Relaxed structures from a DFT study of Cu on W's site at the 1/2⟨111⟩ screw dislocation in W (Im-3m)

They can include metastable forms and reference structures, such as a clean host or a free molecule. Learned potentials proposed many of the starting structures, and made any amorphous part.

The defect in the dipole's cell (CuW692), relaxed in PBEsol with the first 510 atoms held:
693
Lattice="27.0911 -24.573 1.3645 27.0911 24.573 -1.3645 0 0 8.1959" pbc="T T T"
W 27.739 21.22 -1.048
W 14.846 12.286 -0.56
W 38.057 12.286 -0.622
W 18.725 10.058 -0.394
W 34.188 10.056 -0.444
W 18.725 14.513 -0.394
W 34.188 14.516 -0.444
W 18.73 5.598 -0.292
W 22.596 7.825 -0.271
W 30.321 7.82 -0.297
W 26.46 10.053 -0.285
W 22.595 12.285 -0.315
W 30.324 12.285 -0.341
W 26.46 14.517 -0.285
W 22.596 16.746 -0.27
W 30.321 16.75 -0.297
W 30.312 3.35 -0.165
W 26.457 5.587 -0.202
W 26.457 18.983 -0.201
W 30.312 21.222 -0.164
W 18.73 1.13 -0.056
W 9.648 3.382 -0.082
W 22.593 3.359 -0.137
W 26.447 1.117 -0.048
W 26.448 23.455 -0.047
W 9.663 7.834 0.073
W 18.719 -3.354 0.215
W 14.889 -1.138 0.218
W 13.558 5.616 0.33
W 13.552 10.061 0.293
W 4.501 -1.111 0.377
W 36.767 14.515 0.355
W 14.84 -5.6 0.491
W 8.349 1.134 0.536
W 17.436 7.83 0.506
W 32.897 7.823 0.546
W 17.432 12.285 0.46
W 32.9 12.285 0.502
W 32.897 16.749 0.546
W 38.052 -10.062 0.614
W 4.494 3.365 0.618
W 21.306 10.056 0.584
W 29.036 10.053 0.603
W 25.172 12.285 0.616
W 21.306 14.514 0.584
W 29.035 14.518 0.603
W 13.577 1.143 0.677
W 17.444 3.369 0.681
W 21.307 5.595 0.679
W 29.031 5.586 0.688
W 25.172 7.822 0.658
W 25.172 16.748 0.659
W 29.031 18.985 0.689
W 10.966 -7.831 0.756
W 10.956 -3.378 0.835
W 25.167 3.355 0.781
W 25.166 21.217 0.783
W 21.302 1.125 0.865
W 29.02 1.113 0.852
W 8.365 5.604 0.854
W 7.092 -5.594 1.009
W 29.011 -3.359 1.044
W 17.446 -1.116 1.026
W 25.157 -1.118 0.955
W 25.147 -18.984 1.107
W 25.147 -5.588 1.108
W 21.292 -3.351 1.072
W 12.257 3.415 1.137
W 12.257 7.837 1.137
W 32.874 -18.973 1.198
W 29.008 -16.746 1.177
W 25.144 -14.517 1.191
W 21.28 -12.286 1.248
W 29.009 -12.286 1.222
W 25.144 -10.054 1.192
W 21.283 -7.821 1.204
W 29.009 -7.825 1.177
W 32.874 -5.599 1.199
W 7.067 -1.116 1.246
W 32.879 -14.514 1.3
W 32.879 -10.059 1.301
W 17.422 -5.593 1.263
W 16.141 10.059 1.327
W 35.477 12.286 1.317
W 16.141 14.512 1.328
W 17.416 -10.056 1.35
W 13.556 -3.378 1.437
W 3.211 1.126 1.408
W 16.149 5.603 1.419
W 35.476 16.746 1.351
W 13.547 -12.287 1.528
W 36.758 -12.287 1.467
W 13.547 -7.831 1.515
W 20.017 7.828 1.501
W 23.884 10.054 1.53
W 31.611 10.053 1.461
W 20.015 12.285 1.454
W 27.748 12.285 1.518
W 23.884 14.516 1.531
W 31.611 14.518 1.461
W 10.935 1.141 1.594
W 7.069 3.37 1.591
W 23.882 5.591 1.617
W 31.605 5.588 1.551
W 27.747 7.82 1.56
W 27.747 16.75 1.561
W 23.882 18.98 1.618
W 31.605 18.983 1.552
W 40.643 -10.062 1.658
W 16.163 1.133 1.737
W 20.019 3.365 1.655
W 27.739 3.351 1.683
W 27.739 21.22 1.684
W 9.673 -5.6 1.781
W 23.876 1.121 1.778
W 27.728 -23.452 1.859
W 20.012 -1.111 1.896
W 27.729 -1.121 1.861
W 10.956 5.617 1.943
W 27.721 -18.98 2.021
W 27.722 -5.591 2.021
W 23.865 -3.352 1.955
W 31.585 -3.365 1.984
W 23.857 -16.751 2.078
W 31.587 -16.744 2.137
W 27.72 -14.516 2.108
W 23.856 -12.286 2.12
W 27.72 -10.055 2.108
W 23.857 -7.821 2.079
W 31.587 -7.828 2.138
W 19.999 -5.588 2.088
W 5.793 -3.355 2.058
W 16.145 -3.365 2.138
W 9.624 -1.138 2.056
W 38.057 12.286 2.11
W 31.589 -12.286 2.185
W 19.993 -10.054 2.177
W 1.929 -1.114 2.218
W 14.85 7.834 2.201
W 14.846 12.286 2.172
W 35.463 -14.513 2.311
W 16.127 -12.286 2.321
W 35.463 -10.06 2.311
W 16.128 -7.826 2.288
W 5.783 1.13 2.329
W 18.725 10.058 2.338
W 34.188 10.056 2.288
W 18.725 14.513 2.338
W 34.188 14.516 2.288
W 14.865 3.382 2.354
W 18.73 5.598 2.44
W 30.321 7.82 2.435
W 26.46 10.053 2.447
W 22.595 12.285 2.417
W 30.324 12.285 2.391
W 26.46 14.517 2.447
W 30.321 16.75 2.435
W 39.348 -12.287 2.501
W 12.256 -10.059 2.502
W 12.257 -5.603 2.502
W 12.258 -1.144 2.499
W 26.457 5.587 2.53
W 22.596 7.825 2.461
W 22.596 16.746 2.462
W 26.457 18.983 2.531
W 9.648 3.382 2.65
W 22.593 3.359 2.595
W 30.312 3.35 2.567
W 30.312 21.222 2.568
W 18.73 1.13 2.676
W 26.447 1.117 2.684
W 26.448 23.455 2.685
W 22.584 -1.114 2.787
W 30.302 -1.126 2.774
W 9.663 7.834 2.805
W 26.437 -21.217 2.856
W 8.368 -3.366 2.867
W 18.719 -3.354 2.947
W 26.438 -3.355 2.857
W 30.297 -18.976 2.959
W 26.432 -16.749 2.979
W 22.568 -14.518 3.035
W 26.432 -12.285 3.023
W 22.568 -10.053 3.035
W 26.432 -7.823 2.98
W 22.573 -5.587 2.95
W 30.297 -5.596 2.959
W 14.889 -1.138 2.95
W 13.552 10.061 3.025
W 34.168 -16.743 3.132
W 30.298 -14.515 3.054
W 18.704 -12.286 3.137
W 30.298 -10.057 3.055
W 18.707 -7.823 3.093
W 34.168 -7.831 3.133
W 4.501 -1.111 3.109
W 13.558 5.616 3.062
W 36.767 14.515 3.087
W 34.172 -12.286 3.178
W 14.84 -5.6 3.223
W 17.436 7.83 3.238
W 17.432 12.285 3.192
W 32.9 12.285 3.234
W 38.052 -14.512 3.345
W 14.837 -10.058 3.283
W 38.052 -10.062 3.346
W 8.349 1.134 3.268
W 32.897 7.823 3.278
W 21.306 10.056 3.316
W 29.036 10.053 3.335
W 25.172 12.285 3.348
W 21.306 14.514 3.316
W 29.035 14.518 3.335
W 32.897 16.749 3.278
W 13.577 1.143 3.409
W 4.494 3.365 3.35
W 17.444 3.369 3.413
W 21.307 5.595 3.411
W 29.031 5.586 3.42
W 25.172 7.822 3.39
W 25.172 16.748 3.391
W 29.031 18.985 3.421
W 10.966 -7.831 3.488
W 25.167 3.355 3.513
W 25.166 21.217 3.515
W 10.956 -3.378 3.567
W 21.302 1.125 3.597
W 29.02 1.113 3.584
W 8.365 5.604 3.586
W 7.092 -5.594 3.741
W 25.157 -1.118 3.687
W 29.011 -21.213 3.774
W 25.147 -18.984 3.839
W 25.147 -5.588 3.84
W 21.292 -3.351 3.804
W 29.011 -3.359 3.776
W 17.446 -1.116 3.758
W 32.874 -18.973 3.93
W 29.008 -16.746 3.909
W 25.144 -14.517 3.923
W 25.144 -10.054 3.924
W 21.283 -7.821 3.936
W 29.009 -7.825 3.909
W 32.874 -5.599 3.931
W 12.257 3.415 3.869
W 12.257 7.837 3.869
W 32.879 -14.514 4.032
W 21.28 -12.286 3.98
W 29.009 -12.286 3.954
W 32.879 -10.059 4.033
W 17.422 -5.593 3.995
W 7.067 -1.116 3.978
W 35.477 12.286 4.049
W 17.416 -10.056 4.082
W 3.211 1.126 4.14
W 16.141 10.059 4.059
W 16.141 14.512 4.06
W 35.476 16.746 4.083
W 36.758 -12.287 4.199
W 13.547 -7.831 4.247
W 13.556 -3.378 4.169
W 16.149 5.603 4.151
W 20.017 7.828 4.233
W 31.611 10.053 4.193
W 20.015 12.285 4.186
W 31.611 14.518 4.193
W 13.547 -12.287 4.26
W 10.935 1.141 4.326
W 7.069 3.37 4.323
W 23.882 5.591 4.349
W 31.605 5.588 4.283
W 27.747 7.82 4.292
W 23.884 10.054 4.262
W 27.748 12.285 4.25
W 23.884 14.516 4.263
W 27.747 16.75 4.293
W 31.605 18.983 4.283
W 40.643 -10.062 4.39
W 20.019 3.365 4.387
W 27.739 3.351 4.415
W 23.882 18.98 4.35
W 27.739 21.22 4.416
W 9.673 -5.6 4.513
W 16.163 1.133 4.469
W 23.876 1.121 4.51
W 27.728 -23.452 4.591
W 20.012 -1.111 4.628
W 27.729 -1.121 4.593
W 23.865 -3.352 4.687
W 31.585 -3.365 4.716
W 10.956 5.617 4.675
W 27.721 -18.98 4.753
W 23.857 -16.751 4.81
W 27.72 -14.516 4.84
W 27.72 -10.055 4.84
W 23.857 -7.821 4.811
W 19.999 -5.588 4.82
W 27.722 -5.591 4.753
W 5.793 -3.355 4.79
W 9.624 -1.138 4.788
W 38.057 12.286 4.842
W 31.587 -16.744 4.869
W 23.856 -12.286 4.852
W 31.589 -12.286 4.917
W 19.993 -10.054 4.909
W 31.587 -7.828 4.87
W 16.145 -3.365 4.87
W 14.85 7.834 4.933
W 14.846 12.286 4.904
W 35.463 -14.513 5.043
W 35.463 -10.06 5.043
W 16.128 -7.827 5.02
W 1.929 -1.114 4.95
W 34.188 10.056 5.02
W 34.188 14.516 5.02
W 16.127 -12.286 5.053
W 5.783 1.13 5.061
W 14.865 3.382 5.086
W 18.725 10.058 5.07
W 22.595 12.285 5.149
W 30.324 12.285 5.123
W 18.725 14.513 5.07
W 39.348 -12.287 5.233
W 12.256 -10.059 5.234
W 12.257 -5.603 5.234
W 12.258 -1.144 5.231
W 18.73 5.598 5.172
W 22.596 7.825 5.193
W 30.321 7.82 5.167
W 26.46 10.053 5.179
W 26.46 14.517 5.179
W 22.596 16.746 5.194
W 30.321 16.75 5.167
W 22.593 3.359 5.327
W 30.312 3.35 5.299
W 26.457 5.587 5.262
W 26.457 18.983 5.263
W 30.312 21.222 5.3
W 18.73 1.13 5.408
W 26.447 1.117 5.416
W 9.648 3.382 5.382
W 26.448 23.455 5.417
W 22.584 -1.114 5.519
W 30.302 -1.126 5.506
W 9.663 7.834 5.537
W 26.437 -21.217 5.588
W 8.368 -3.366 5.599
W 26.438 -3.355 5.589
W 30.297 -18.976 5.691
W 26.432 -16.749 5.711
W 26.432 -7.823 5.712
W 22.573 -5.587 5.682
W 30.297 -5.596 5.691
W 18.719 -3.354 5.679
W 14.889 -1.138 5.682
W 22.568 -14.518 5.767
W 30.298 -14.515 5.786
W 26.432 -12.285 5.755
W 22.568 -10.053 5.767
W 30.298 -10.057 5.786
W 18.707 -7.823 5.825
W 4.501 -1.111 5.841
W 13.558 5.616 5.794
W 13.552 10.061 5.757
W 36.767 14.515 5.819
W 34.168 -16.743 5.864
W 18.704 -12.286 5.869
W 34.172 -12.286 5.91
W 34.168 -7.831 5.865
W 17.432 12.285 5.924
W 14.837 -10.058 6.015
W 14.84 -5.6 5.955
W 8.349 1.134 6
W 17.436 7.83 5.97
W 32.897 7.823 6.01
W 21.306 10.056 6.048
W 32.9 12.285 5.966
W 21.306 14.514 6.048
W 32.897 16.749 6.01
W 38.052 -14.512 6.077
W 38.052 -10.062 6.078
W 13.577 1.143 6.141
W 4.494 3.365 6.082
W 17.444 3.369 6.145
W 21.307 5.595 6.143
W 25.172 7.822 6.122
W 29.036 10.053 6.067
W 25.172 12.285 6.08
W 29.035 14.518 6.067
W 25.172 16.748 6.123
W 10.966 -7.831 6.22
W 25.167 3.355 6.245
W 29.031 5.586 6.152
W 29.031 18.985 6.153
W 25.166 21.217 6.247
W 10.956 -3.378 6.299
W 21.302 1.125 6.329
W 29.02 1.113 6.316
W 8.365 5.604 6.318
W 25.157 -1.118 6.419
W 29.011 -21.213 6.506
W 7.092 -5.594 6.473
W 21.292 -3.351 6.536
W 29.011 -3.359 6.508
W 17.446 -1.116 6.49
W 25.147 -18.984 6.571
W 29.008 -16.746 6.641
W 29.009 -7.825 6.641
W 25.147 -5.588 6.572
W 12.257 3.415 6.601
W 12.257 7.837 6.601
W 32.874 -18.973 6.662
W 25.144 -14.517 6.655
W 21.28 -12.286 6.712
W 29.009 -12.286 6.686
W 25.144 -10.054 6.655
W 21.283 -7.821 6.668
W 17.422 -5.593 6.727
W 32.874 -5.599 6.663
W 7.067 -1.116 6.71
W 32.879 -14.514 6.764
W 17.416 -10.056 6.814
W 32.879 -10.059 6.765
W 16.141 10.059 6.791
W 35.477 12.286 6.781
W 16.141 14.512 6.792
W 35.476 16.746 6.815
W 36.758 -12.287 6.931
W 13.556 -3.378 6.901
W 3.211 1.126 6.872
W 16.149 5.603 6.883
W 31.611 10.053 6.925
W 20.015 12.285 6.918
W 31.611 14.518 6.926
W 13.547 -12.287 6.992
W 13.547 -7.831 6.979
W 31.605 5.588 7.015
W 20.017 7.828 6.965
W 27.747 7.82 7.024
W 23.884 10.054 6.994
W 27.748 12.285 6.982
W 23.884 14.516 6.995
W 27.747 16.75 7.025
W 31.605 18.983 7.016
W 40.643 -10.062 7.122
W 10.935 1.141 7.058
W 7.069 3.37 7.055
W 20.019 3.365 7.119
W 27.739 3.351 7.147
W 23.882 5.591 7.081
W 23.882 18.98 7.082
W 9.673 -5.6 7.245
W 16.163 1.133 7.201
W 23.876 1.121 7.242
W 27.728 -23.452 7.323
W 27.729 -1.121 7.325
W 23.865 -3.352 7.419
W 31.585 -3.365 7.448
W 20.012 -1.111 7.36
W 10.956 5.617 7.407
W 27.721 -18.98 7.485
W 23.857 -16.751 7.542
W 23.857 -7.821 7.543
W 27.722 -5.591 7.485
W 5.793 -3.355 7.522
W 9.624 -1.138 7.52
W 31.587 -16.744 7.601
W 27.72 -14.516 7.572
W 23.856 -12.286 7.584
W 31.589 -12.286 7.649
W 19.993 -10.054 7.641
W 27.72 -10.055 7.572
W 31.587 -7.828 7.602
W 19.999 -5.588 7.552
W 16.145 -3.365 7.602
W 1.929 -1.114 7.682
W 14.85 7.834 7.665
W 35.463 -14.513 7.775
W 16.127 -12.286 7.785
W 35.463 -10.06 7.775
W 16.128 -7.827 7.752
W 5.783 1.13 7.793
W 14.865 3.382 7.819
W 39.348 -12.287 7.966
W 12.256 -10.059 7.966
W 12.257 -5.603 7.966
W 12.258 -1.144 7.963
W 30.302 -1.126 8.238
W 26.437 -21.217 8.32
W 8.368 -3.366 8.331
W 26.438 -3.355 8.321
W 22.584 -1.114 8.251
W 30.297 -18.976 8.423
W 26.432 -16.749 8.443
W 26.432 -7.823 8.444
W 22.573 -5.587 8.414
W 30.297 -5.596 8.423
W 22.568 -14.518 8.499
W 30.298 -14.515 8.518
W 26.432 -12.285 8.487
W 22.568 -10.053 8.499
W 30.298 -10.057 8.519
W 34.168 -16.743 8.596
W 18.704 -12.286 8.601
W 34.172 -12.286 8.642
W 18.707 -7.823 8.557
W 34.168 -7.831 8.597
W 14.837 -10.058 8.748
W 38.052 -14.512 8.809
W 29.011 -21.213 9.238
W 44.515 5.594 -0.092
W 40.633 3.361 0.115
W 34.162 -3.37 0.226
W 38.037 -1.152 0.23
W 40.64 7.823 0.161
W 47.103 -3.36 0.278
W 43.221 -1.061 0.307
W 50.966 -1.123 0.409
W 36.767 5.594 0.432
W 36.768 10.055 0.36
W 47.104 1.112 0.528
W 38.048 -5.612 0.568
W 36.714 1.128 0.704
W 32.886 3.353 0.697
W 47.09 5.59 0.727
W 21.305 18.979 0.674
W 41.941 -7.831 0.827
W 43.225 3.35 0.767
W 43.217 7.82 0.932
W 41.953 -3.369 0.952
W 32.876 -1.131 0.965
W 45.817 -5.594 1.061
W 39.348 10.056 1.143
W 21.282 -16.751 1.205
W 49.68 -3.359 1.225
W 39.348 5.598 1.162
W 36.739 -3.381 1.279
W 45.81 -1.125 1.294
W 39.297 1.147 1.257
W 17.414 -14.518 1.353
W 36.755 -7.834 1.435
W 49.672 1.113 1.419
W 35.478 7.824 1.358
W 35.458 3.361 1.516
W 20.016 16.746 1.498
W 41.953 1.147 1.575
W 45.808 3.358 1.585
W 40.648 -5.611 1.681
W 31.593 1.111 1.746
W 44.526 -7.828 1.864
W 40.654 -1.151 1.934
W 35.442 -1.136 1.908
W 41.929 5.59 1.877
W 41.927 10.054 1.924
W 23.866 -21.221 1.955
W 44.521 -3.35 2.015
W 38.06 7.824 2.138
W 19.992 -14.519 2.179
W 35.456 -5.603 2.216
W 48.388 -1.125 2.223
W 38.041 3.375 2.241
W 52.246 1.116 2.32
W 44.522 1.119 2.382
W 48.382 3.349 2.437
W 34.184 5.591 2.384
W 39.348 -7.836 2.496
W 39.345 -3.412 2.483
W 34.16 1.113 2.62
W 44.506 5.582 2.635
W 43.238 -5.6 2.767
W 40.643 3.365 2.842
W 40.637 7.823 2.895
W 22.572 -18.986 2.95
W 34.16 -3.37 2.958
W 47.103 -3.362 3.01
W 38.022 -1.146 2.96
W 18.706 -16.75 3.097
W 43.242 -1.132 3.066
W 50.964 -1.123 3.142
W 36.768 10.054 3.092
W 36.767 5.596 3.167
W 38.045 -5.615 3.301
W 47.089 1.111 3.259
W 36.718 1.134 3.439
W 32.887 3.352 3.43
W 21.305 18.977 3.407
W 43.231 3.351 3.518
W 47.088 5.59 3.457
W 41.941 -7.833 3.559
W 41.95 -3.388 3.682
W 32.875 -1.131 3.699
W 43.218 7.822 3.664
W 45.817 -5.595 3.792
W 21.282 -16.752 3.937
W 39.357 5.581 3.903
W 39.349 10.055 3.876
W 36.738 -3.381 4.011
W 49.68 -3.359 3.957
W 45.812 -1.127 4.024
W 39.33 1.135 3.984
W 17.414 -14.518 4.085
W 49.674 1.113 4.15
W 35.478 7.823 4.09
W 36.754 -7.834 4.167
W 35.464 3.362 4.248
W 20.016 16.746 4.23
W 41.973 1.111 4.333
W 45.813 3.351 4.311
W 40.645 -5.616 4.413
W 31.594 1.11 4.478
W 44.526 -7.829 4.596
W 35.442 -1.134 4.64
W 41.93 5.587 4.607
W 23.864 -21.221 4.686
W 40.648 -1.187 4.658
W 41.928 10.054 4.656
W 44.531 -3.367 4.756
W 19.992 -14.519 4.911
W 35.456 -5.602 4.95
W 38.061 7.823 4.868
W 48.387 -1.125 4.955
W 38.058 3.368 4.97
W 44.518 1.114 5.133
W 52.245 1.117 5.052
W 34.186 5.59 5.116
W 39.347 -7.837 5.229
W 39.338 -3.413 5.218
W 48.384 3.35 5.167
W 34.164 1.114 5.353
W 44.515 5.594 5.366
W 43.237 -5.6 5.502
W 40.693 3.312 5.601
W 40.639 7.822 5.627
W 22.572 -18.986 5.682
W 34.162 -3.369 5.691
W 47.104 -3.36 5.743
W 38.024 -1.131 5.691
W 18.705 -16.751 5.828
W 43.233 -1.137 5.794
W 36.768 10.054 5.824
W 50.964 -1.122 5.874
W 36.77 5.594 5.898
W 38.045 -5.616 6.035
W 47.105 1.113 5.986
W 21.305 18.978 6.139
W 36.732 1.135 6.169
W 32.887 3.352 6.161
W 43.267 3.368 6.239
W 47.09 5.59 6.189
W 41.94 -7.831 6.292
W 41.946 -3.379 6.418
W 32.876 -1.131 6.43
W 43.217 7.82 6.395
W 45.817 -5.595 6.525
W 39.356 5.59 6.622
W 39.348 10.055 6.607
W 21.283 -16.75 6.668
W 36.742 -3.378 6.743
W 49.68 -3.359 6.689
W 39.4 1.119 6.721
W 17.415 -14.517 6.817
W 45.811 -1.123 6.757
W 35.478 7.823 6.822
W 36.755 -7.833 6.899
W 49.673 1.113 6.883
W 35.465 3.36 6.978
W 45.823 3.361 7.046
W 20.016 16.746 6.962
W 40.647 -5.61 7.146
Cu 42.064 1.192 7.053
W 31.594 1.111 7.21
W 44.525 -7.828 7.328
W 41.932 5.587 7.34
W 23.864 -21.221 7.418
W 35.447 -1.134 7.371
W 40.674 -1.086 7.392
W 41.928 10.054 7.388
W 44.528 -3.356 7.492
W 19.992 -14.519 7.643
W 38.06 7.824 7.601
W 35.456 -5.602 7.681
W 48.386 -1.125 7.688
W 38.046 3.367 7.701
W 52.246 1.117 7.784
W 34.185 5.589 7.847
W 39.353 -3.402 7.949
W 44.555 1.141 7.855
W 48.383 3.351 7.901
W 39.347 -7.836 7.961
W 34.159 1.114 8.082
W 43.238 -5.597 8.232
W 22.573 -18.986 8.415
W 18.705 -16.751 8.56
